Relaxed structures from a DFT study of O2 adsorbed on Sc/Si-terminated ScSi(010) (axes c < a < b)

They can include metastable forms and reference structures, such as a clean host or a free molecule. Learned potentials proposed many of the starting structures, and made any amorphous part.

A slab (O2Sc32Si32), relaxed in rev-vdW-DF2 with the first 32 atoms held:
66
Lattice="10.8048 0 0 -0.896 10.7675 0 0 0 22.5" pbc="T T F"
Sc 0.619 0.673 6
Sc 6.022 0.673 6
Sc 3.096 3.365 6
Sc 8.499 3.365 6
Sc 0.171 6.057 6
Sc 5.574 6.057 6
Sc 2.648 8.749 6
Sc 8.051 8.749 6
Si 3.321 0.673 6.562
Si 8.723 0.673 6.562
Si 0.395 3.365 6.562
Si 5.798 3.365 6.562
Si 2.873 6.057 6.562
Si 8.275 6.057 6.562
Si -0.053 8.749 6.562
Si 5.35 8.749 6.562
Si 4.559 2.019 8.182
Si 9.961 2.019 8.182
Si 1.634 4.711 8.182
Si 7.036 4.711 8.182
Si 4.111 7.403 8.182
Si 9.514 7.403 8.182
Si 1.186 10.095 8.182
Si 6.588 10.095 8.182
Sc 1.858 2.019 8.744
Sc 7.26 2.019 8.744
Sc 4.335 4.711 8.744
Sc 9.738 4.711 8.744
Sc 1.41 7.403 8.744
Sc 6.812 7.403 8.744
Sc 3.887 10.095 8.744
Sc 9.289 10.095 8.744
Sc 4.56 2.02 10.939
Sc 9.963 2.02 10.934
Sc 1.65 4.697 10.921
Sc 4.112 7.404 10.934
Sc 6.573 10.111 10.92
Sc 7.048 4.724 10.951
Sc 9.514 7.404 10.95
Sc 1.174 10.082 10.957
Si 1.858 2.002 11.506
Si 7.263 2.042 11.506
Si 4.357 4.715 11.505
Si 9.744 4.703 11.489
Si 1.416 7.401 11.498
Si 6.804 7.409 11.489
Si 3.869 10.093 11.506
Si 9.286 10.101 11.497
Si 0.238 5.989 13.052
Si 7.977 8.811 13.052
Si 0.613 0.639 13.171
Si 6.009 0.687 13.16
Si 3.112 3.354 13.16
Si 8.507 3.413 13.162
Si 5.619 6.069 13.162
Si 2.615 8.74 13.172
Sc 3.312 0.664 13.599
Sc 8.707 0.701 13.577
Sc 0.412 3.346 13.582
Sc 5.811 3.38 13.599
Sc 2.901 6.044 13.577
Sc 5.329 8.764 13.582
Sc -0.205 8.585 13.812
Sc 8.44 6.238 13.91
O 9.742 7.657 15.281
O 8.83 6.677 15.799

A slab (O2Sc32Si32), relaxed in rev-vdW-DF2 with the first 32 atoms held:
66
Lattice="10.8048 0 0 -0.896 10.7675 0 0 0 22.5" pbc="T T F"
Sc 0.619 0.673 6
Sc 6.022 0.673 6
Sc 3.096 3.365 6
Sc 8.499 3.365 6
Sc 0.171 6.057 6
Sc 5.574 6.057 6
Sc 2.648 8.749 6
Sc 8.051 8.749 6
Si 3.321 0.673 6.562
Si 8.723 0.673 6.562
Si 0.395 3.365 6.562
Si 5.798 3.365 6.562
Si 2.873 6.057 6.562
Si 8.275 6.057 6.562
Si -0.053 8.749 6.562
Si 5.35 8.749 6.562
Si 4.559 2.019 8.182
Si 9.961 2.019 8.182
Si 1.634 4.711 8.182
Si 7.036 4.711 8.182
Si 4.111 7.403 8.182
Si 9.514 7.403 8.182
Si 1.186 10.095 8.182
Si 6.588 10.095 8.182
Sc 1.858 2.019 8.744
Sc 7.26 2.019 8.744
Sc 4.335 4.711 8.744
Sc 9.738 4.711 8.744
Sc 1.41 7.403 8.744
Sc 6.812 7.403 8.744
Sc 3.887 10.095 8.744
Sc 9.289 10.095 8.744
Sc 4.576 2.006 10.921
Sc 7.037 4.713 10.934
Sc 9.499 7.418 10.92
Sc 1.188 10.096 10.934
Sc 6.589 10.096 10.939
Sc 9.973 2.032 10.951
Sc 1.635 4.712 10.95
Sc 4.1 7.39 10.957
Si 1.864 2.012 11.489
Si 7.282 2.023 11.506
Si 4.342 4.708 11.497
Si 9.73 4.717 11.489
Si 1.407 7.41 11.497
Si 6.795 7.401 11.506
Si 3.887 10.077 11.506
Si 9.292 10.117 11.506
Si 3.164 3.297 13.052
Si 0.098 6.119 13.052
Si 0.628 0.72 13.162
Si 6.037 0.662 13.16
Si 8.545 3.377 13.162
Si 5.54 6.048 13.171
Si 2.642 8.714 13.171
Si 8.038 8.763 13.16
Sc 3.337 0.654 13.582
Sc 8.736 0.688 13.599
Sc 5.827 3.351 13.577
Sc 8.254 6.072 13.582
Sc 5.341 8.739 13.599
Sc -0.068 8.776 13.577
Sc 2.72 5.891 13.812
Sc 0.563 3.547 13.91
O 1.864 4.961 15.282
O 0.956 3.977 15.8

A slab (O2Sc32Si32), relaxed in rev-vdW-DF2 with the first 32 atoms held:
66
Lattice="10.8048 0 0 -0.896 10.7675 0 0 0 22.5" pbc="T T F"
Sc 0.619 0.673 6
Sc 6.022 0.673 6
Sc 3.096 3.365 6
Sc 8.499 3.365 6
Sc 0.171 6.057 6
Sc 5.574 6.057 6
Sc 2.648 8.749 6
Sc 8.051 8.749 6
Si 3.321 0.673 6.562
Si 8.723 0.673 6.562
Si 0.395 3.365 6.562
Si 5.798 3.365 6.562
Si 2.873 6.057 6.562
Si 8.275 6.057 6.562
Si -0.053 8.749 6.562
Si 5.35 8.749 6.562
Si 4.559 2.019 8.182
Si 9.961 2.019 8.182
Si 1.634 4.711 8.182
Si 7.036 4.711 8.182
Si 4.111 7.403 8.182
Si 9.514 7.403 8.182
Si 1.186 10.095 8.182
Si 6.588 10.095 8.182
Sc 1.858 2.019 8.744
Sc 7.26 2.019 8.744
Sc 4.335 4.711 8.744
Sc 9.738 4.711 8.744
Sc 1.41 7.403 8.744
Sc 6.812 7.403 8.744
Sc 3.887 10.095 8.744
Sc 9.289 10.095 8.744
Sc 4.588 2.018 10.937
Sc 9.968 2.028 10.934
Sc 1.631 4.74 10.937
Sc 7.04 4.682 10.937
Sc 4.082 7.403 10.937
Sc 9.508 7.394 10.934
Sc 1.195 10.101 10.934
Sc 6.58 10.088 10.934
Si 1.874 2.036 11.45
Si 7.28 2.001 11.533
Si 4.335 4.711 11.489
Si 9.738 4.711 11.514
Si 1.39 7.421 11.534
Si 6.797 7.386 11.45
Si 3.887 10.095 11.514
Si 9.29 10.095 11.539
Si 0.682 0.741 13.06
Si 3.098 3.366 13.141
Si 5.573 6.056 13.141
Si 7.988 8.681 13.059
Si 6.041 0.666 13.178
Si 8.507 3.346 13.178
Si 0.163 6.075 13.178
Si 2.63 8.755 13.178
Sc 3.323 0.683 13.584
Sc 0.405 3.368 13.583
Sc 5.792 3.37 13.581
Sc 2.879 6.051 13.581
Sc 8.265 6.054 13.584
Sc 5.347 8.739 13.583
Sc 8.819 0.585 13.809
Sc -0.148 8.836 13.81
O 9.816 9.61 15.404
O 8.769 10.573 15.396

A slab (O2Sc32Si32), relaxed in rev-vdW-DF2 with the first 32 atoms held:
66
Lattice="10.8048 0 0 -0.896 10.7675 0 0 0 22.5" pbc="T T F"
Sc 0.619 0.673 6
Sc 6.022 0.673 6
Sc 3.096 3.365 6
Sc 8.499 3.365 6
Sc 0.171 6.057 6
Sc 5.574 6.057 6
Sc 2.648 8.749 6
Sc 8.051 8.749 6
Si 3.321 0.673 6.562
Si 8.723 0.673 6.562
Si 0.395 3.365 6.562
Si 5.798 3.365 6.562
Si 2.873 6.057 6.562
Si 8.275 6.057 6.562
Si -0.053 8.749 6.562
Si 5.35 8.749 6.562
Si 4.559 2.019 8.182
Si 9.961 2.019 8.182
Si 1.634 4.711 8.182
Si 7.036 4.711 8.182
Si 4.111 7.403 8.182
Si 9.514 7.403 8.182
Si 1.186 10.095 8.182
Si 6.588 10.095 8.182
Sc 1.858 2.019 8.744
Sc 7.26 2.019 8.744
Sc 4.335 4.711 8.744
Sc 9.738 4.711 8.744
Sc 1.41 7.403 8.744
Sc 6.812 7.403 8.744
Sc 3.887 10.095 8.744
Sc 9.289 10.095 8.744
Sc 4.527 2.048 10.904
Sc 1.634 4.711 10.938
Sc 7.036 4.711 10.934
Sc 9.545 7.373 10.904
Sc 1.186 10.095 10.934
Sc 9.939 1.995 10.966
Sc 4.133 7.427 10.966
Sc 6.588 10.095 10.986
Si 1.829 2.015 11.507
Si 7.253 2.031 11.491
Si 4.336 4.74 11.507
Si 9.736 4.682 11.507
Si 1.439 7.407 11.507
Si 6.819 7.391 11.491
Si 3.875 10.101 11.491
Si 9.302 10.088 11.491
Si 5.914 0.772 13.014
Si 8.159 8.649 13.015
Si 0.569 0.656 13.177
Si 8.486 3.313 13.176
Si 3.075 3.385 13.154
Si 0.192 6.037 13.154
Si 5.587 6.109 13.177
Si 2.699 8.766 13.176
Sc 3.294 0.697 13.575
Sc 0.376 3.344 13.6
Sc 5.772 3.389 13.575
Sc 8.3 6.032 13.575
Sc 2.892 6.078 13.6
Sc -0.026 8.726 13.575
Sc 8.52 0.453 13.876
Sc 5.552 8.969 13.876
O 7.156 9.572 15.169
O 6.021 10.617 15.168
